Relaxed structures from a DFT study of Al(N(CH3)2)Cl adsorbed on Al-terminated Al3Ti(110)

They can include metastable forms and reference structures, such as a clean host or a free molecule. Learned potentials proposed many of the starting structures, and made any amorphous part.

A slab (Al67C2ClH6NTi18), relaxed in rev-vdW-DF2 with the first 48 atoms held:
95
Lattice="10.842 0 0 -2.7105 12.9145 0 0 0 25" pbc="T T F"
Al 1.355 2.152 6
Al 4.066 2.152 6
Al 6.776 2.152 6
Al 9.487 2.152 6
Al -1.355 6.457 6
Al 1.355 6.457 6
Al 4.066 6.457 6
Al 6.776 6.457 6
Al -1.355 10.762 6
Al 1.355 10.762 6
Al 4.066 10.762 6
Al 6.776 10.762 6
Al 0 0 7.355
Ti 2.711 0 7.355
Al 5.421 0 7.355
Ti 8.132 0 7.355
Ti 0 4.305 7.355
Al 2.71 4.305 7.355
Ti 5.421 4.305 7.355
Al 8.132 4.305 7.355
Al 0 8.61 7.355
Ti 2.711 8.61 7.355
Al 5.421 8.61 7.355
Ti 8.131 8.61 7.355
Al 1.355 2.152 8.71
Al 4.066 2.152 8.71
Al 6.776 2.152 8.71
Al 9.487 2.152 8.71
Al -1.355 6.457 8.71
Al 1.355 6.457 8.71
Al 4.066 6.457 8.71
Al 6.776 6.457 8.71
Al -1.355 10.762 8.71
Al 1.355 10.762 8.71
Al 4.066 10.762 8.71
Al 6.776 10.762 8.71
Ti 0 0 10.066
Al 2.711 0 10.066
Ti 5.421 0 10.066
Al 8.132 0 10.066
Al 0 4.305 10.066
Ti 2.71 4.305 10.066
Al 5.421 4.305 10.066
Ti 8.132 4.305 10.066
Ti 0 8.61 10.066
Al 2.711 8.61 10.066
Ti 5.421 8.61 10.066
Al 8.131 8.61 10.066
Al 1.349 2.15 11.444
Al 4.065 2.148 11.379
Al 6.775 2.149 11.405
Al 9.482 2.158 11.379
Al -1.358 6.467 11.386
Al 1.352 6.454 11.414
Al 4.059 6.456 11.407
Al 6.771 6.462 11.408
Al -1.353 10.764 11.413
Al 1.357 10.761 11.409
Al 4.069 10.758 11.408
Al 6.778 10.764 11.408
Ti 2.726 0.003 12.787
Ti 8.138 0.001 12.777
Ti -0.025 4.307 12.785
Ti 5.412 4.302 12.777
Ti 2.706 8.602 12.791
Ti 8.124 8.614 12.787
Al 2.709 4.25 12.924
Al 8.096 4.327 12.909
Al 0.018 0.034 12.998
Al -0.006 8.602 12.986
Al 5.414 8.61 12.969
Al 2.726 12.892 12.95
Al 4.12 2.122 14.005
Al 9.438 2.147 13.981
Al 9.434 6.48 14.028
Al 6.778 2.157 14.057
Al 1.364 6.442 14.053
Al 4.056 6.443 14.055
Al 6.751 6.454 14.064
Al -1.351 10.772 14.066
Al 1.351 10.763 14.063
Al 4.069 10.76 14.065
Al 6.782 10.765 14.058
Al 1.442 2.109 14.229
Al -0.003 4.166 15.414
N 1.192 2.778 16.126
H 2.891 4.059 16.17
H 10.466 1.392 16.538
C 2.399 3.302 16.801
C 0.54 1.785 17.01
H 3.123 2.491 16.999
Cl -1.006 5.021 17.137
H 1.218 0.934 17.199
H 2.127 3.768 17.764
H 0.262 2.244 17.973

A slab (Al67C2ClH6NTi18), relaxed in rev-vdW-DF2 with the first 48 atoms held:
95
Lattice="10.842 0 0 -2.7105 12.9145 0 0 0 25" pbc="T T F"
Al 1.355 2.152 6
Al 4.066 2.152 6
Al 6.776 2.152 6
Al 9.487 2.152 6
Al -1.355 6.457 6
Al 1.355 6.457 6
Al 4.066 6.457 6
Al 6.776 6.457 6
Al -1.355 10.762 6
Al 1.355 10.762 6
Al 4.066 10.762 6
Al 6.776 10.762 6
Al 0 0 7.355
Ti 2.711 0 7.355
Al 5.421 0 7.355
Ti 8.132 0 7.355
Ti 0 4.305 7.355
Al 2.71 4.305 7.355
Ti 5.421 4.305 7.355
Al 8.132 4.305 7.355
Al 0 8.61 7.355
Ti 2.711 8.61 7.355
Al 5.421 8.61 7.355
Ti 8.131 8.61 7.355
Al 1.355 2.152 8.71
Al 4.066 2.152 8.71
Al 6.776 2.152 8.71
Al 9.487 2.152 8.71
Al -1.355 6.457 8.71
Al 1.355 6.457 8.71
Al 4.066 6.457 8.71
Al 6.776 6.457 8.71
Al -1.355 10.762 8.71
Al 1.355 10.762 8.71
Al 4.066 10.762 8.71
Al 6.776 10.762 8.71
Ti 0 0 10.066
Al 2.711 0 10.066
Ti 5.421 0 10.066
Al 8.132 0 10.066
Al 0 4.305 10.066
Ti 2.71 4.305 10.066
Al 5.421 4.305 10.066
Ti 8.132 4.305 10.066
Ti 0 8.61 10.066
Al 2.711 8.61 10.066
Ti 5.421 8.61 10.066
Al 8.131 8.61 10.066
Al 9.484 2.149 11.414
Al 1.348 2.151 11.406
Al 4.061 2.157 11.408
Al 6.774 2.162 11.386
Al -1.353 6.456 11.409
Al 1.359 6.453 11.408
Al 4.068 6.459 11.408
Al 6.778 6.459 11.413
Al -1.356 10.757 11.378
Al 1.354 10.759 11.405
Al 4.061 10.767 11.38
Al 6.77 10.76 11.444
Ti 8.107 0.002 12.784
Ti -0.004 4.297 12.791
Ti 5.414 4.309 12.787
Ti 2.717 8.611 12.777
Ti 8.148 8.613 12.787
Ti -0.009 12.912 12.777
Al 5.386 0.022 12.909
Al 0.016 8.587 12.95
Al 8.13 12.86 12.924
Al 2.704 4.306 12.969
Al 8.126 4.297 12.986
Al 5.439 8.643 12.998
Al 6.724 2.175 14.027
Al -1.3 10.731 14.005
Al 4.018 10.757 13.982
Al 1.346 2.138 14.055
Al 4.041 2.149 14.064
Al 9.495 2.138 14.053
Al 1.358 6.456 14.065
Al 4.072 6.46 14.058
Al 6.781 6.468 14.066
Al 9.483 6.458 14.063
Al 1.358 10.767 14.057
Al 6.863 10.72 14.23
Al 5.417 12.777 15.414
N 6.617 11.392 16.126
H -2.529 12.678 16.162
H 5.055 10.002 16.545
C 7.824 11.922 16.796
C 5.97 10.4 17.014
H -2.291 11.114 16.994
Cl 7.123 0.714 17.138
H 6.651 9.552 17.204
H 7.554 12.389 17.759
H 5.693 10.862 17.976

A slab (Al67C2ClH6NTi18), relaxed in rev-vdW-DF2 with the first 48 atoms held:
95
Lattice="10.842 0 0 -2.7105 12.9145 0 0 0 25" pbc="T T F"
Al 1.355 2.152 6
Al 4.066 2.152 6
Al 6.776 2.152 6
Al 9.487 2.152 6
Al -1.355 6.457 6
Al 1.355 6.457 6
Al 4.066 6.457 6
Al 6.776 6.457 6
Al -1.355 10.762 6
Al 1.355 10.762 6
Al 4.066 10.762 6
Al 6.776 10.762 6
Al 0 0 7.355
Ti 2.711 0 7.355
Al 5.421 0 7.355
Ti 8.132 0 7.355
Ti 0 4.305 7.355
Al 2.71 4.305 7.355
Ti 5.421 4.305 7.355
Al 8.132 4.305 7.355
Al 0 8.61 7.355
Ti 2.711 8.61 7.355
Al 5.421 8.61 7.355
Ti 8.131 8.61 7.355
Al 1.355 2.152 8.71
Al 4.066 2.152 8.71
Al 6.776 2.152 8.71
Al 9.487 2.152 8.71
Al -1.355 6.457 8.71
Al 1.355 6.457 8.71
Al 4.066 6.457 8.71
Al 6.776 6.457 8.71
Al -1.355 10.762 8.71
Al 1.355 10.762 8.71
Al 4.066 10.762 8.71
Al 6.776 10.762 8.71
Ti 0 0 10.066
Al 2.711 0 10.066
Ti 5.421 0 10.066
Al 8.132 0 10.066
Al 0 4.305 10.066
Ti 2.71 4.305 10.066
Al 5.421 4.305 10.066
Ti 8.132 4.305 10.066
Ti 0 8.61 10.066
Al 2.711 8.61 10.066
Ti 5.421 8.61 10.066
Al 8.131 8.61 10.066
Al 4.075 2.148 11.408
Al 6.78 2.147 11.409
Al 1.365 2.158 11.409
Al 9.491 2.151 11.41
Al 4.053 6.447 11.418
Al 1.344 6.458 11.405
Al 6.772 6.458 11.418
Al 9.482 6.456 11.403
Al -1.359 10.765 11.401
Al 1.343 10.754 11.397
Al 4.054 10.775 11.441
Al 6.776 10.763 11.365
Ti 2.73 -0.001 12.776
Ti 0.007 4.305 12.784
Ti 5.424 4.292 12.773
Ti 2.681 8.602 12.761
Al 5.353 8.637 12.753
Ti 5.438 12.907 12.778
Al 0.033 0.054 12.929
Ti 8.083 8.609 12.861
Al 2.718 4.29 12.971
Al 8.143 4.266 12.953
Al -0.027 8.601 12.968
Al 2.736 12.884 13.024
Al 1.364 6.446 14.048
Al 1.366 10.747 14.035
Al -1.315 10.795 14.046
Al 6.841 10.868 13.953
Al 6.788 2.134 14.067
Al 9.498 2.145 14.071
Al 1.368 2.154 14.073
Al 4.077 2.15 14.061
Al -1.348 6.431 14.058
Al 6.763 6.357 14.075
Al 4.089 6.467 14.079
Al 4.096 10.662 14.249
Al 6.021 8.681 15.368
H 3.028 8.461 16.114
N 4.589 9.91 16.058
H 5.953 11.496 16.508
C 3.504 9.197 16.777
C 5.142 10.928 16.99
H 2.73 9.913 17.107
Cl 6.913 7.978 17.222
H 4.351 11.643 17.277
H 3.906 8.68 17.664
H 5.538 10.448 17.899
